Relaxed surfaces of InCl (Pm-3m)

Miller indices refer to the conventional cell with roughly a = 3.8 Å. A slab's termination, or an adsorbate's site, needn't be the most stable one. Unless it was free, the lattice is the bulk crystal's, which may come from another functional.

A (100) slab (8 Cl and 8 In atoms), relaxed in r2SCAN+rVV10 with the first 6 atoms held:
16
Lattice="5.3306 0 0 0 5.3306 0 0 0 29.4173" pbc="T T F"
Cl 2.665 0 12.824
Cl 0 2.665 12.824
In 0 0 14.709
In 2.665 2.665 14.709
Cl 2.665 0 16.593
Cl 0 2.665 16.593
In 0 0 7.472
Cl 2.665 0 8.831
Cl 0 2.665 8.831
In 2.665 2.665 10.34
In 0 0 11.284
In 2.665 2.665 18.133
In 0 0 19.077
Cl 2.665 0 20.586
Cl 0 2.665 20.586
In 2.665 2.665 21.945

A (100) slab (4 Cl and 4 In atoms), relaxed in r2SCAN+rVV10 with the first 4 atoms held:
8
Lattice="3.7693 0 0 0 3.7693 0 0 0 27.5326" pbc="T T F"
In 0 0 10.939
Cl 1.885 1.885 12.824
In 0 0 14.709
Cl 1.885 1.885 16.593
In 0 0 7.07
Cl 1.885 1.885 8.543
In 0 0 18.853
Cl 1.885 1.885 20.086

A (321) slab (30 Cl and 30 In atoms), relaxed in r2SCAN+rVV10 with the first 24 atoms held:
60
Lattice="6.5286 0 0 -2.1762 16.2853 0 0 0 29.4509" pbc="T T F"
In 0 1.745 12.207
Cl 3.264 1.745 12.207
Cl -1.088 9.888 12.207
In 2.176 9.888 12.207
In 0 6.979 13.214
Cl 3.264 6.979 13.214
Cl -1.088 15.122 13.214
In 2.176 15.122 13.214
Cl 1.088 4.071 14.222
In 4.352 4.071 14.222
In 0 12.214 14.222
Cl 3.264 12.214 14.222
In 2.176 1.163 15.229
Cl 5.441 1.163 15.229
Cl 1.088 9.306 15.229
In 4.352 9.306 15.229
In 2.176 6.398 16.237
Cl 5.441 6.398 16.237
Cl 1.088 14.54 16.237
In 4.352 14.54 16.237
In 0 3.49 17.244
Cl 3.264 3.49 17.244
Cl -1.088 11.632 17.244
In 2.176 11.632 17.244
Cl 3.289 0.5 6.881
In 2.403 14.269 7.193
In 0.681 0.209 7.572
Cl -0.188 13.412 7.933
Cl 3.187 5.326 8.283
In 0.35 5.405 8.44
Cl 2.908 10.865 8.995
In 4.054 2.416 9.106
Cl 1.111 2.514 9.149
In 0.083 10.739 9.161
In 4.117 7.645 9.715
Cl 2.693 15.443 9.895
Cl 1.303 7.632 10.231
In -0.149 15.194 10.287
In 3.92 12.689 10.845
Cl 5.56 4.817 11.178
Cl 0.959 12.781 11.285
In 2.393 4.7 11.445
In -0.217 8.677 18.006
Cl 1.218 0.596 18.166
Cl 3.145 8.56 18.273
In 4.784 0.688 18.606
Cl 0.874 5.745 19.22
In 0.149 14.469 19.164
Cl 3.836 14.219 19.556
In 4.588 5.732 19.735
In 2.093 2.639 20.29
Cl 1.065 10.864 20.302
In 4.651 10.961 20.345
Cl 5.797 2.512 20.456
In 1.827 7.973 21.011
Cl -1.011 8.051 21.167
Cl 0.188 16.25 21.518
In 1.495 13.169 21.879
In 4.126 15.394 22.258
Cl -1.113 12.877 22.57

A (310) slab (26 Cl and 26 In atoms), relaxed in r2SCAN+rVV10 with the first 24 atoms held:
52
Lattice="7.5386 0 0 0 11.9196 0 0 0 29.8355" pbc="T T F"
Cl 1.885 3.576 11.938
Cl 5.654 3.576 11.938
In 0 9.536 11.938
In 3.769 9.536 11.938
Cl 1.885 0 13.13
Cl 5.654 0 13.13
In 0 5.96 13.13
In 3.769 5.96 13.13
In 0 2.384 14.322
In 3.769 2.384 14.322
Cl 1.885 8.344 14.322
Cl 5.654 8.344 14.322
Cl 1.885 4.768 15.514
Cl 5.654 4.768 15.514
In 0 10.728 15.514
In 3.769 10.728 15.514
Cl 1.885 1.192 16.706
Cl 5.654 1.192 16.706
In 0 7.152 16.706
In 3.769 7.152 16.706
In 0 3.576 17.898
In 3.769 3.576 17.898
Cl 1.885 9.536 17.898
Cl 5.654 9.536 17.898
Cl 3.086 6.844 7.354
In 0.427 0.726 7.773
In 4.995 9.015 7.929
Cl 1.655 3.434 8.183
Cl 5.749 2.35 8.406
In 0.874 8.056 8.367
Cl 2.582 10.128 9.152
In 6.916 4.793 9.387
In 3.592 5.006 9.379
Cl 6.168 11.108 9.763
Cl 5.494 7.663 10.548
In 1.572 1.212 10.646
In 4.61 1.231 10.619
Cl 1.812 6.966 10.798
Cl 5.581 6.145 19.037
In 0.841 11.88 19.217
In 5.341 11.9 19.189
Cl 1.725 5.449 19.288
Cl 2.398 2.004 20.073
In 3.147 8.318 20.448
In 7.361 8.106 20.456
Cl 6.352 2.983 20.684
Cl 1.98 10.762 21.429
In 4.643 5.056 21.468
Cl 5.425 9.678 21.652
In 1.226 4.096 21.906
In 4.197 0.466 22.062
Cl 6.856 6.268 22.482

A (211) slab (10 Cl and 10 In atoms), relaxed in r2SCAN+rVV10 with the first 8 atoms held:
20
Lattice="5.3306 0 0 0 6.5286 0 0 0 28.1893" pbc="T T F"
In 2.665 0 11.786
Cl 2.665 3.264 11.786
Cl 0 1.088 13.325
In 0 4.352 13.325
In 2.665 2.176 14.864
Cl 2.665 5.441 14.864
In 0 0 16.403
Cl 0 3.264 16.403
Cl 0 2.851 7.19
In 0 6.505 7.516
In 2.665 3.77 8.163
Cl 2.665 0.997 8.722
Cl 0 5.41 10.252
In 0 2.382 10.429
In 2.665 4.146 17.76
Cl 2.665 1.119 17.937
Cl 0 5.531 19.468
In 0 2.759 20.026
In 2.665 0.024 20.673
Cl 2.665 3.678 20.999
